Relaxed point defects in Bi7Ta3O18 (P1)

Each is one defect in a periodic cell, named by the atoms that it adds and removes. Nearby atoms may have rearranged, and its site needn't be the most stable one. Unless it was free, the lattice is the bulk crystal's, which may come from another functional.

One O vacancy (Bi28O71Ta12, charge +2), loosely relaxed in r2SCAN:
111
Lattice="-6.6452 -7.6147 0.0371 -6.6654 7.6114 0.032 1.1461 3.792 -16.2097" pbc="T T T"
Bi -5.506 -3.805 -16.162
Bi -2.399 5.685 -16.054
Bi -9.091 1.876 -16.02
Bi -2.344 1.966 -15.894
Bi -8.963 5.621 -15.885
O -7.214 -0.031 -15.327
O -4.507 5.941 -15.274
O -4.499 9.213 -15.254
O -4.457 -1.619 -15.242
O -4.43 1.544 -15.221
O -7.29 7.591 -15.18
O -1.288 3.71 -15.101
O -7.908 3.896 -15.08
O -2.376 6.019 -13.78
O -9.031 1.554 -13.715
O -2.361 1.617 -13.668
O -9.029 5.972 -13.672
O -10.706 3.779 -13.608
O -4.052 3.783 -13.635
Bi -7.497 -0.017 -13.201
Ta -11.052 1.885 -13.155
Ta -4.424 1.883 -13.176
Ta -4.376 5.675 -13.16
Ta -4.387 -1.937 -13.135
O -6.31 2.248 -13.092
Bi -7.468 7.595 -13.114
O -6.281 -2.303 -13.025
O -4.846 -0.027 -12.96
Bi -7.921 3.814 -12.956
Bi -1.266 3.768 -12.966
O -4.856 7.588 -13.002
O -6.302 9.846 -13.01
O -6.276 5.326 -12.95
O -3.723 -2.147 -11.394
O -10.436 2.093 -11.359
O -3.832 2.104 -11.375
O -3.687 5.485 -11.42
O -9.446 0 -9.755
O -2.808 -0.001 -9.793
O -7.983 2.316 -9.69
O -1.341 2.319 -9.735
Bi -6.234 -3.715 -9.619
O -7.96 -2.282 -9.608
Bi -6.245 3.892 -9.639
O -7.972 5.342 -9.63
Bi -6.666 -0.039 -9.51
Ta -9.807 1.904 -9.507
Ta -3.166 1.902 -9.534
Ta -3.21 5.733 -9.463
Bi -6.692 7.567 -9.541
Ta -3.205 -1.886 -9.446
O -5.212 -1.625 -9.174
O -5.223 5.993 -9.197
O -10.277 3.801 -9.093
O -3.629 3.808 -9.12
O -11.852 1.542 -8.993
O -5.203 1.565 -9.003
O -6.316 -3.875 -7.519
O -9.711 -1.586 -7.469
O -3.057 -1.592 -7.495
O -9.741 1.607 -7.468
O -3.069 1.604 -7.504
O -6.39 3.749 -7.543
O -6.888 0.032 -7.417
O -6.915 7.711 -7.445
Bi -12.009 1.753 -6.749
Bi -5.335 1.825 -6.724
Bi -2.031 3.802 -6.7
Bi -8.628 3.787 -6.629
Bi -8.795 -0.023 -6.186
Bi -2.158 -0.028 -6.219
Bi -5.401 5.56 -6.165
Bi -5.423 -2.024 -6.133
O -4.057 3.793 -5.688
O -11.065 -0.067 -5.421
O -4.414 -0.055 -5.443
O -10.606 3.846 -5.413
O -7.726 5.401 -5.364
O -7.758 -2.218 -5.341
O -7.677 2.291 -5.311
O -1.154 2.314 -5.284
O -5.607 -2.268 -3.854
O -5.598 5.354 -3.852
O -7.186 0.011 -3.752
O -0.514 0.031 -3.77
O -5.596 2.216 -3.46
O -5.61 -5.373 -3.438
Ta -7.556 1.898 -3.364
Ta -0.94 1.904 -3.389
Bi -4.065 -3.847 -3.339
Ta -7.612 -1.894 -3.302
O -2.801 -1.532 -3.284
O -9.525 1.629 -3.323
Bi -4.045 3.759 -3.334
Ta -7.595 5.719 -3.324
O -9.46 -1.491 -3.158
Bi -4.483 0.03 -3.25
Bi -11.14 0.069 -3.243
O -2.854 1.537 -3.182
O -7.879 3.823 -2.888
O -7.893 -3.789 -2.836
O -7.104 6.06 -1.463
O -7.076 -1.607 -1.449
O -7.366 1.547 -1.368
O -7.352 -5.973 -1.293
O -4.405 3.834 -1
O -11.205 0.033 -0.572
O -4.547 -0.02 -0.602
Bi -6.662 -3.91 -0.377
Bi -6.638 3.758 -0.391
Bi -6.673 -0.005 0.031

One O vacancy (Bi28O71Ta12, charge +1, atomic moments summing to 0.6 μB), loosely relaxed in r2SCAN:
111
Lattice="-6.6452 -7.6147 0.0371 -6.6654 7.6114 0.032 1.1461 3.792 -16.2097" pbc="T T T"
Bi -5.494 -3.806 -16.161
Bi -5.517 3.8 -16.164
Bi -9.059 1.863 -15.987
Bi -2.359 5.691 -16.022
Bi -2.37 1.939 -15.92
Bi -8.982 5.647 -15.907
O -7.243 -0.035 -15.287
O -4.493 5.949 -15.263
O -4.462 -1.641 -15.236
O -4.447 1.569 -15.217
O -7.303 7.594 -15.208
O -4.484 9.205 -15.242
O -1.273 3.74 -15.112
O -7.91 3.879 -15.078
O -2.382 6.002 -13.754
O -9.036 1.573 -13.682
O -2.375 1.601 -13.665
O -9.037 5.984 -13.669
O -10.706 3.781 -13.597
O -4.052 3.782 -13.625
Bi -7.502 -0.02 -13.197
Ta -11.058 1.885 -13.151
Ta -4.429 1.885 -13.17
Ta -4.383 5.677 -13.156
Bi -7.496 7.598 -13.152
Ta -4.393 -1.936 -13.135
O -6.31 2.249 -13.059
O -6.282 -2.302 -12.996
O -4.838 -0.025 -12.954
Bi -7.927 3.813 -12.968
Bi -1.272 3.768 -12.993
O -6.279 5.326 -12.955
O -4.844 7.589 -12.987
O -6.306 9.847 -13.017
O -3.716 -2.151 -11.393
O -3.829 2.112 -11.368
O -3.696 5.481 -11.41
O -10.453 2.101 -11.345
O -9.452 0.003 -9.755
O -2.807 0.003 -9.8
O -7.989 2.319 -9.694
O -1.341 2.32 -9.733
Bi -6.238 -3.712 -9.63
O -7.961 -2.278 -9.614
Bi -6.251 3.894 -9.643
O -7.972 5.344 -9.635
Ta -3.206 -1.882 -9.451
Bi -6.675 -0.033 -9.524
Ta -9.814 1.906 -9.502
Ta -3.168 1.903 -9.531
Ta -3.214 5.735 -9.463
Bi -6.692 7.574 -9.533
O -5.215 -1.618 -9.185
O -5.225 5.996 -9.194
O -10.277 3.806 -9.084
O -3.625 3.81 -9.117
O -11.854 1.55 -8.983
O -5.206 1.567 -9.006
O -6.33 -3.875 -7.531
O -9.709 -1.584 -7.47
O -3.054 -1.582 -7.504
O -9.744 1.606 -7.465
O -3.078 1.601 -7.505
O -6.385 3.745 -7.549
O -6.904 0.06 -7.433
O -6.916 7.714 -7.445
Bi -11.997 1.771 -6.725
Bi -5.343 1.825 -6.725
Bi -2.031 3.801 -6.7
Bi -8.665 3.789 -6.629
Bi -8.794 -0.024 -6.182
Bi -2.152 -0.026 -6.217
Bi -5.414 5.561 -6.16
Bi -5.404 -2.042 -6.128
O -4.066 3.796 -5.694
O -10.658 3.84 -5.487
O -11.058 -0.074 -5.415
O -4.397 -0.059 -5.439
O -7.753 5.395 -5.357
O -7.763 -2.222 -5.345
O -7.71 2.291 -5.305
O -1.154 2.304 -5.302
O -5.603 5.341 -3.858
O -5.602 -2.266 -3.85
O -7.18 0.01 -3.769
O -0.521 0.018 -3.791
O -5.6 -5.396 -3.494
O -5.595 2.216 -3.469
Ta -7.561 1.893 -3.361
Ta -0.924 1.897 -3.397
Bi -4.071 -3.856 -3.304
Ta -7.606 -1.893 -3.305
O -9.513 1.587 -3.268
Bi -4.04 3.753 -3.324
Ta -7.601 5.714 -3.321
O -9.457 -1.502 -3.163
O -2.801 -1.526 -3.236
Bi -4.479 0.035 -3.24
Bi -11.141 0.059 -3.228
O -2.845 1.538 -3.181
O -7.867 -3.793 -2.857
O -7.883 3.817 -2.884
O -7.078 -1.582 -1.459
O -7.088 6.052 -1.47
O -7.339 1.556 -1.37
O -7.294 -5.998 -1.335
O -4.399 3.838 -1.014
O -11.197 0.019 -0.582
O -4.546 -0.012 -0.615
Bi -6.582 -3.887 -0.412
Bi -6.616 3.76 -0.385

One Ta vacancy (Bi28O72Ta11, charge -5), loosely relaxed in r2SCAN:
111
Lattice="-6.6452 -7.6147 0.0371 -6.6654 7.6114 0.032 1.1461 3.792 -16.2097" pbc="T T T"
Bi -5.415 3.83 -16.17
Bi -2.165 1.938 -16.034
Bi 1.049 3.805 -16.049
Bi -2.342 5.739 -15.974
Bi -8.977 5.753 -15.915
O -4.384 9.262 -15.25
O -4.387 -1.593 -15.158
O -7.221 0.014 -15.247
O -4.431 5.905 -15.243
O -7.412 7.494 -15.217
O -4.479 1.543 -15.146
O -7.891 3.855 -15.124
O -1.244 4.014 -15.042
O -2.361 6.09 -13.72
O -2.306 1.64 -13.603
O -3.986 3.787 -13.601
O -8.984 6.015 -13.632
O -10.582 3.804 -13.537
O -8.999 1.599 -13.446
Bi -7.49 0.054 -13.192
Ta -11.004 1.884 -13.25
Ta -4.373 1.893 -13.186
Ta -4.395 5.696 -13.204
O -6.284 9.914 -13.177
Ta -4.337 -1.914 -13.09
Bi -7.479 7.603 -13.135
O -6.262 2.26 -13.002
Bi -7.973 3.745 -13.04
Bi -1.262 3.801 -12.951
O -6.266 5.334 -12.983
O -4.861 7.61 -13.021
O -6.194 -2.331 -12.896
O -4.753 -0.017 -12.868
O -3.695 5.495 -11.46
O -3.614 -2.146 -11.358
O -3.79 2.12 -11.366
O -10.629 2.102 -11.325
O -9.472 -0.001 -9.863
O -7.979 -2.308 -9.759
O -8.051 2.328 -9.765
Bi -6.244 -3.754 -9.664
O -2.819 -0.019 -9.731
O -1.345 2.304 -9.745
Bi -6.241 3.874 -9.687
Bi -6.715 -0.027 -9.593
Ta -9.883 1.882 -9.557
Ta -3.184 1.897 -9.506
Ta -3.209 5.722 -9.506
Ta -3.246 -1.894 -9.375
O -8.002 5.318 -9.434
Bi -6.749 7.549 -9.386
O -5.253 -1.615 -9.265
O -5.236 5.986 -9.278
O -3.676 3.826 -9.216
O -5.228 1.537 -9.117
O -10.348 3.779 -9.125
O -11.902 1.553 -8.975
O -6.365 -3.833 -7.586
O -9.652 -1.557 -7.567
O -6.339 3.704 -7.625
O -6.963 -0.029 -7.535
O -9.763 1.538 -7.538
O -3.126 1.738 -7.543
O -3.269 -1.714 -7.431
O -6.787 7.674 -7.301
Bi -12.034 1.762 -6.673
Bi -5.231 1.799 -6.715
Bi -8.602 3.727 -6.747
Bi -2.033 3.712 -6.611
Bi -5.189 -2.042 -6.222
Bi -8.791 -0.018 -6.2
Bi -5.402 5.559 -6.179
O -4.125 3.604 -5.789
O -10.612 3.822 -5.618
O -7.574 5.281 -5.632
O -11.012 0.033 -5.495
O -4.541 -0.025 -5.469
Bi -1.937 -0.45 -5.346
O -7.757 2.275 -5.333
O -1.011 2.444 -5.217
O -8.389 -2.251 -5.027
O -5.187 5.435 -4.029
O -5.745 -2.339 -3.914
O -6.972 7.748 -3.907
O -3.023 -1.512 -3.763
O -7.278 -0.038 -3.758
O -5.602 2.236 -3.585
O -2.779 1.351 -3.388
Ta -7.607 1.962 -3.353
Bi -4.024 3.749 -3.438
Bi -3.889 -3.754 -3.337
Bi -11.283 0.038 -3.276
Bi -4.557 -0.011 -3.279
O -9.521 1.599 -3.329
Ta -0.866 1.903 -3.259
O -5.566 -5.354 -3.214
Ta -7.641 -1.888 -3.243
O -7.869 -3.819 -2.691
O -7.927 3.697 -2.652
O -9.393 -1.486 -2.43
O -6.809 -1.638 -1.412
O -7.261 1.455 -1.412
O -7.474 -6.17 -1.288
O -4.644 4.143 -1.287
O -4.222 -3.65 -0.97
O -11.368 -0.062 -0.746
Bi -6.843 3.961 -0.657
O -7.802 5.968 -0.739
O -4.442 0.068 -0.639
Bi -6.48 -3.729 -0.377
Bi -10.191 -1.827 -0.229

One Ta vacancy (Bi28O72Ta11, charge -4, atomic moments summing to 0.9 μB), loosely relaxed in r2SCAN:
111
Lattice="-6.6452 -7.6147 0.0371 -6.6654 7.6114 0.032 1.1461 3.792 -16.2097" pbc="T T T"
Bi -5.432 3.838 -16.151
Bi 1.041 3.798 -16.073
Bi -2.176 1.968 -16.044
Bi -2.344 5.749 -15.99
Bi -8.937 5.807 -15.912
O -7.236 0.037 -15.28
O -4.429 5.902 -15.254
O -4.357 9.282 -15.275
O -4.368 -1.589 -15.174
O -4.467 1.542 -15.157
O -7.931 3.872 -15.156
O -7.402 7.467 -15.242
O -1.221 4.017 -15.067
O -2.351 6.093 -13.734
O -2.292 1.641 -13.605
O -3.959 3.79 -13.603
O -8.97 6.032 -13.639
O -8.986 1.605 -13.461
O -10.566 3.81 -13.541
Ta -10.983 1.888 -13.262
Bi -7.479 0.059 -13.217
Ta -4.362 1.896 -13.197
Ta -4.382 5.699 -13.209
O -6.266 9.915 -13.213
Ta -4.327 -1.907 -13.106
Bi -7.967 3.755 -13.062
Bi -7.46 7.617 -13.146
O -6.25 2.272 -13.038
Bi -1.244 3.801 -12.973
O -6.253 5.334 -13.007
O -4.848 7.616 -13.047
O -6.183 -2.325 -12.927
O -4.75 -0.013 -12.886
O -3.696 5.511 -11.456
O -3.619 -2.133 -11.359
O -3.794 2.107 -11.365
O -10.618 2.097 -11.332
O -9.469 -0.002 -9.844
Bi -6.254 -3.759 -9.659
O -7.979 -2.304 -9.736
O -2.818 -0.019 -9.713
O -8.051 2.322 -9.735
O -1.348 2.307 -9.732
Bi -6.242 3.871 -9.676
Bi -6.716 -0.03 -9.587
Ta -9.887 1.879 -9.559
Ta -3.186 1.898 -9.512
Ta -3.212 5.72 -9.504
Ta -3.246 -1.898 -9.388
O -8.004 5.315 -9.424
Bi -6.757 7.538 -9.365
O -5.24 5.98 -9.261
O -5.251 -1.617 -9.231
O -3.679 3.824 -9.218
O -5.229 1.538 -9.099
O -10.349 3.777 -9.122
O -11.907 1.553 -8.971
O -6.363 -3.839 -7.575
O -9.672 -1.567 -7.552
O -6.321 3.716 -7.606
O -6.959 -0.025 -7.528
O -9.781 1.533 -7.525
O -3.131 1.747 -7.534
O -3.251 -1.722 -7.422
O -6.77 7.655 -7.275
Bi -12.015 1.77 -6.678
Bi -5.214 1.8 -6.723
Bi -8.616 3.717 -6.749
Bi -2.033 3.703 -6.604
Bi -5.175 -2.038 -6.268
Bi -8.78 -0.032 -6.209
Bi -5.405 5.566 -6.186
O -4.135 3.625 -5.767
O -10.618 3.83 -5.631
O -7.567 5.253 -5.605
O -11.002 0.033 -5.458
O -4.506 -0.029 -5.47
Bi -1.922 -0.48 -5.339
O -7.839 2.272 -5.284
O -1.036 2.425 -5.194
O -8.36 -2.254 -5.039
O -5.175 5.487 -3.98
O -5.736 -2.314 -3.883
O -6.963 7.723 -3.865
O -3.026 -1.522 -3.726
O -7.294 -0.029 -3.739
O -5.636 2.277 -3.553
O -2.795 1.359 -3.35
Bi -4.01 3.755 -3.423
Bi -3.879 -3.757 -3.323
Ta -7.632 -1.889 -3.253
Bi -4.577 -0.029 -3.283
Bi -11.268 0.05 -3.268
Ta -0.895 1.882 -3.251
Ta -7.609 1.963 -3.333
O -5.54 -5.427 -3.199
O -9.561 1.56 -3.224
O -7.848 -3.829 -2.703
O -7.984 3.688 -2.63
O -9.435 -1.489 -2.496
O -6.884 -1.631 -1.394
O -7.275 1.472 -1.383
O -7.494 -6.154 -1.277
O -4.596 4.087 -1.268
O -4.218 -3.604 -1.018
O -11.445 -0.144 -0.932
O -4.459 0.059 -0.656
Bi -6.839 3.966 -0.655
O -7.815 5.97 -0.739
Bi -6.488 -3.73 -0.375
Bi -10.194 -1.833 -0.266

One Bi vacancy (Bi27O72Ta12, charge -3), loosely relaxed in r2SCAN:
111
Lattice="-6.6452 -7.6147 0.0371 -6.6654 7.6114 0.032 1.1461 3.792 -16.2097" pbc="T T T"
Bi 1.076 3.792 -16.185
Bi -5.562 3.805 -16.146
Bi -2.42 1.887 -15.968
Bi -2.415 5.698 -15.971
Bi -9.097 1.883 -15.946
Bi -9.052 5.678 -15.883
O -4.492 -1.609 -15.189
O -7.346 -0.012 -15.169
O -4.49 1.582 -15.186
O -4.535 5.955 -15.219
O -4.533 9.209 -15.208
O -1.323 3.805 -15.069
O -7.346 7.598 -15.105
O -7.976 3.842 -15.023
O -2.463 6.037 -13.675
O -9.114 1.575 -13.626
O -2.427 1.596 -13.596
O -10.756 3.791 -13.585
O -4.083 3.794 -13.615
O -9.092 5.993 -13.568
Ta -4.483 -1.931 -13.116
Bi -7.596 0.002 -13.112
Ta -11.103 1.903 -13.087
Ta -4.481 1.906 -13.128
Ta -4.45 5.686 -13.134
O -6.359 -2.285 -12.998
O -6.362 2.262 -13.025
Bi -1.359 3.742 -12.962
O -6.33 5.323 -12.988
Bi -7.569 7.619 -13.017
O -6.354 9.863 -13.021
O -4.87 -0.013 -12.902
Bi -8.007 3.85 -12.908
O -4.86 7.6 -12.927
O -3.814 5.401 -11.357
O -3.935 -2.218 -11.335
O -10.507 2.193 -11.31
O -3.944 2.187 -11.338
O -1.305 2.401 -10.234
O -7.968 5.188 -10.219
O -2.876 -0.013 -9.985
O -9.588 -0.012 -9.822
O -7.936 2.197 -9.822
Bi -6.248 3.86 -9.762
Bi -6.235 -3.87 -9.686
O -7.916 -2.193 -9.682
Ta -2.997 -1.902 -9.561
Ta -3.003 1.884 -9.577
Bi -6.369 -0.075 -9.486
Ta -9.787 1.885 -9.465
Ta -3.169 5.715 -9.494
O -9.972 3.826 -8.957
O -3.346 3.764 -9.013
O -5.156 5.734 -8.994
O -5.008 -1.645 -8.864
O -5.039 1.592 -8.902
O -11.793 1.857 -8.946
O -2.464 -1.606 -7.688
O -2.557 1.577 -7.678
O -6.557 3.748 -7.665
O -6.566 -3.899 -7.598
O -9.697 -1.535 -7.468
O -6.919 0.048 -7.463
O -9.65 1.542 -7.482
O -6.643 7.634 -7.145
Bi -12.054 1.831 -6.778
Bi -5.383 5.798 -6.772
Bi -2.104 3.724 -6.686
Bi -8.724 3.882 -6.662
Bi -5.531 1.923 -6.579
Bi -5.541 -1.976 -6.271
Bi -1.945 -0.003 -6.248
Bi -8.792 -0.002 -6.147
O -4.1 -3.604 -5.706
O -4.156 3.626 -5.674
O -11.001 -0.072 -5.467
O -4.453 -0.063 -5.523
O -7.725 -2.227 -5.309
O -7.537 2.234 -5.321
O -1.086 2.251 -5.309
O -7.74 5.372 -5.272
O -5.594 -2.248 -3.748
O -7.105 -0.008 -3.689
O -7.137 7.606 -3.687
O -5.584 -5.385 -3.501
O -5.601 5.369 -3.475
Bi -4.056 -3.808 -3.36
O -9.45 1.524 -3.427
Ta -0.9 1.901 -3.367
O -5.584 2.221 -3.403
Bi -4.086 3.791 -3.362
Ta -7.569 -1.896 -3.298
Bi -11.146 0.012 -3.306
Bi -4.444 0.003 -3.308
Ta -7.549 1.883 -3.323
Ta -7.567 5.696 -3.327
O -9.436 -1.501 -3.218
O -2.804 -1.539 -3.196
O -2.801 1.51 -3.235
O -7.882 3.79 -2.867
O -7.836 -3.803 -2.845
O -7.172 -1.597 -1.389
O -7.301 -6.027 -1.332
O -7.416 1.537 -1.345
O -7.315 6.006 -1.322
O -4.447 -3.741 -1.042
O -4.448 3.845 -0.966
O -11.263 0.007 -0.58
O -4.612 -0.001 -0.632
Bi -6.622 -3.83 -0.375
Bi -6.67 3.83 -0.354

One interstitial Ta atom (Bi28O72Ta13, charge +5), relaxed in r2SCAN:
113
Lattice="-6.6452 -7.6147 0.0371 -6.6654 7.6114 0.032 1.1461 3.792 -16.2097" pbc="T T T"
Bi -5.58 3.79 -16.159
Bi -8.978 1.864 -16.077
Bi -8.974 5.708 -16.065
Bi -2.194 1.725 -15.794
Bi -12.018 3.789 -15.794
Bi -2.192 5.853 -15.79
O -4.47 -1.657 -15.273
O -4.479 9.236 -15.277
O -7.278 -0.053 -15.173
O -4.461 1.569 -15.206
O -7.585 3.801 -15.187
O -4.477 6.006 -15.21
O -7.29 7.62 -15.177
O -1.203 3.801 -15.01
O -9.013 1.61 -13.72
O -10.707 3.791 -13.692
O -9.02 5.973 -13.722
O -2.379 1.54 -13.562
O -4.06 3.79 -13.632
O -2.388 6.046 -13.569
Ta -4.368 -1.897 -13.17
Ta -4.394 5.675 -13.152
Bi -7.49 0.079 -13.078
Ta -11.031 1.864 -13.145
Ta -4.384 1.904 -13.144
Bi -7.893 3.784 -13.069
Bi -7.5 7.503 -13.081
O -6.233 -2.292 -12.988
O -4.805 -0.017 -12.96
O -6.289 2.226 -12.985
O -6.293 5.354 -12.974
O -4.812 7.599 -12.961
O -6.254 9.868 -13.01
Bi -1.207 3.789 -12.926
O -3.72 -2.162 -11.392
O -10.391 2.149 -11.367
O -3.835 2.145 -11.327
O -3.834 5.432 -11.338
O -9.405 -0.011 -9.776
O -2.775 -0.008 -9.771
O -1.282 2.262 -9.759
Bi -6.249 -3.81 -9.731
O -7.929 -2.295 -9.687
O -7.923 2.278 -9.71
Bi -6.254 3.822 -9.73
O -7.934 5.33 -9.689
Ta -3.133 -1.914 -9.551
Bi -6.658 7.604 -9.552
Bi -6.633 -0.01 -9.547
Ta -9.782 1.893 -9.536
Ta -3.14 1.903 -9.531
Ta -3.15 5.711 -9.545
O -5.172 -1.647 -9.057
O -10.181 3.792 -9.065
O -3.518 3.801 -9.057
O -11.81 1.575 -9.02
O -5.175 1.603 -9.014
O -5.175 6.011 -9.019
O -6.332 -3.87 -7.64
O -6.346 3.806 -7.633
O -9.696 -1.622 -7.471
O -3.07 -1.62 -7.497
O -6.899 0.024 -7.481
O -9.691 1.615 -7.492
O -3.069 1.614 -7.481
O -6.952 7.652 -7.476
Bi -5.247 -1.989 -6.725
Bi -11.914 1.884 -6.716
Bi -5.292 1.937 -6.748
Bi -8.723 3.697 -6.71
Bi -2.073 3.901 -6.735
Bi -5.239 5.69 -6.694
Bi -2.163 -0.001 -6.272
Bi -8.746 0 -6.156
O -4.097 3.844 -5.769
O -10.756 3.796 -5.746
O -4.483 -0.033 -5.609
O -10.995 -0.029 -5.408
O -0.991 2.284 -5.392
O -7.668 5.319 -5.357
O -7.96 -2.241 -5.214
O -7.962 2.242 -5.217
O -7.291 -0.005 -3.718
O -0.552 -0.005 -3.593
Ta -0.817 2.034 -3.563
O -5.712 -2.239 -3.543
Bi -4.97 -0.011 -3.542
O -5.72 2.224 -3.533
Ta -7.483 5.568 -3.529
O -5.609 -5.332 -3.299
Bi -4.085 -3.726 -3.307
Ta -7.718 -1.939 -3.286
O -2.785 -1.391 -3.326
O -2.783 1.372 -3.338
Ta -7.72 1.929 -3.289
Bi -4.095 3.717 -3.312
O -5.626 5.312 -3.323
Bi -11.15 -0.01 -3.194
O -9.577 -1.58 -2.972
O -9.578 1.557 -2.993
O -7.988 -3.852 -2.864
O -8.002 3.84 -2.86
Ta -2.267 -0.003 -1.98
O -7.328 -1.611 -1.317
O -1.089 1.396 -1.319
O -7.347 1.607 -1.31
O -7.745 6.213 -1.291
O -4.294 -3.78 -0.997
O -3.881 -0.009 -1.02
O -4.309 3.794 -0.998
O -11.202 -0.007 -0.58
Bi -6.527 -3.728 -0.329
Bi -6.541 3.718 -0.335

One interstitial Bi atom (Bi29O72Ta12, charge +5), loosely relaxed in r2SCAN:
113
Lattice="-6.6452 -7.6147 0.0371 -6.6654 7.6114 0.032 1.1461 3.792 -16.2097" pbc="T T T"
Bi -8.91 1.893 -15.975
Bi -8.906 5.676 -15.962
Bi -2.384 1.625 -15.778
Bi -11.905 3.788 -15.822
Bi -2.388 5.947 -15.769
O -4.475 -1.671 -15.235
O -7.401 -0.112 -15.165
O -4.529 1.538 -15.174
O -4.547 6.039 -15.174
O -7.413 7.681 -15.167
O -4.484 9.246 -15.235
O -7.724 3.802 -15.086
O -1.401 3.807 -15.065
O -9.056 1.598 -13.66
O -10.742 3.789 -13.667
O -9.064 5.984 -13.665
O -2.454 1.525 -13.578
O -4.136 3.793 -13.594
O -2.465 6.064 -13.579
Ta -4.422 -1.897 -13.128
Bi -7.551 0.023 -13.052
Ta -11.085 1.861 -13.105
Ta -4.476 1.912 -13.108
Ta -4.487 5.67 -13.112
Bi -7.566 7.562 -13.052
O -6.297 -2.298 -12.995
Bi -7.975 3.785 -12.974
Bi -1.292 3.79 -12.981
O -6.316 9.876 -13.013
O -4.88 -0.025 -12.928
O -6.362 2.218 -12.933
O -6.365 5.36 -12.909
O -4.897 7.608 -12.933
O -3.772 -2.178 -11.364
O -10.44 2.14 -11.33
O -3.852 2.13 -11.323
O -3.851 5.474 -11.322
O -9.412 -0.007 -9.753
O -2.783 -0.011 -9.811
Bi -6.241 -3.802 -9.701
O -7.936 -2.297 -9.662
O -7.938 2.285 -9.684
O -1.286 2.271 -9.719
Bi -6.24 3.813 -9.695
O -7.941 5.32 -9.647
Ta -3.135 -1.906 -9.515
Bi -6.636 -0.006 -9.523
Ta -9.792 1.899 -9.497
Ta -3.139 1.894 -9.508
Ta -3.154 5.709 -9.515
Bi -6.633 7.602 -9.496
O -10.208 3.792 -9.055
O -3.545 3.803 -9.078
O -5.192 -1.648 -9.047
O -11.814 1.579 -8.968
O -5.194 1.613 -9.012
O -5.177 6 -8.979
O -6.291 -3.846 -7.599
O -6.311 3.787 -7.589
O -3.083 -1.589 -7.504
O -6.89 0.026 -7.456
O -3.075 1.582 -7.499
O -9.7 -1.603 -7.437
O -9.693 1.596 -7.448
O -6.893 7.643 -7.42
Bi -5.246 -1.998 -6.704
Bi -11.862 1.891 -6.65
Bi -5.281 1.951 -6.732
Bi -8.652 3.761 -6.674
Bi -1.995 3.846 -6.704
Bi -5.19 5.685 -6.625
Bi -8.711 -0.001 -6.159
Bi -2.069 -0.002 -6.22
O -10.709 3.836 -5.71
O -4.041 3.801 -5.738
O -4.434 -0.035 -5.454
O -10.99 -0.025 -5.427
O -1.192 2.244 -5.357
O -7.761 -2.268 -5.252
O -7.768 2.266 -5.253
O -7.857 5.363 -5.325
O -7.167 7.606 -3.793
O -7.07 -0.007 -3.652
O -5.554 -5.302 -3.63
O -5.574 5.277 -3.65
O -5.555 -2.078 -3.488
Bi -4.804 -0.002 -3.456
Ta -0.759 1.959 -3.512
O -5.559 2.063 -3.499
Ta -7.43 5.638 -3.478
Bi -4.018 -3.676 -3.331
Ta -7.671 -1.929 -3.3
Bi -11.143 -0.008 -3.259
Ta -7.669 1.915 -3.303
Bi -4.028 3.671 -3.337
O -9.51 -1.528 -3.205
O -2.837 -1.419 -3.159
O -2.839 1.389 -3.171
O -9.502 1.49 -3.218
O -7.857 -3.825 -2.894
O -7.868 3.81 -2.889
O -7.244 -6.106 -1.458
Bi -2.299 -0.007 -1.532
O -7.251 6.103 -1.469
O -4.814 -0.01 -1.358
O -7.459 -1.639 -1.317
O -7.458 1.631 -1.313
O -4.39 -3.831 -1.003
O -4.402 3.847 -1.002
O -11.128 -0.008 -0.531
Bi -6.59 -3.859 -0.353
Bi -6.603 3.842 -0.356
Bi -6.712 -0.009 -0.077
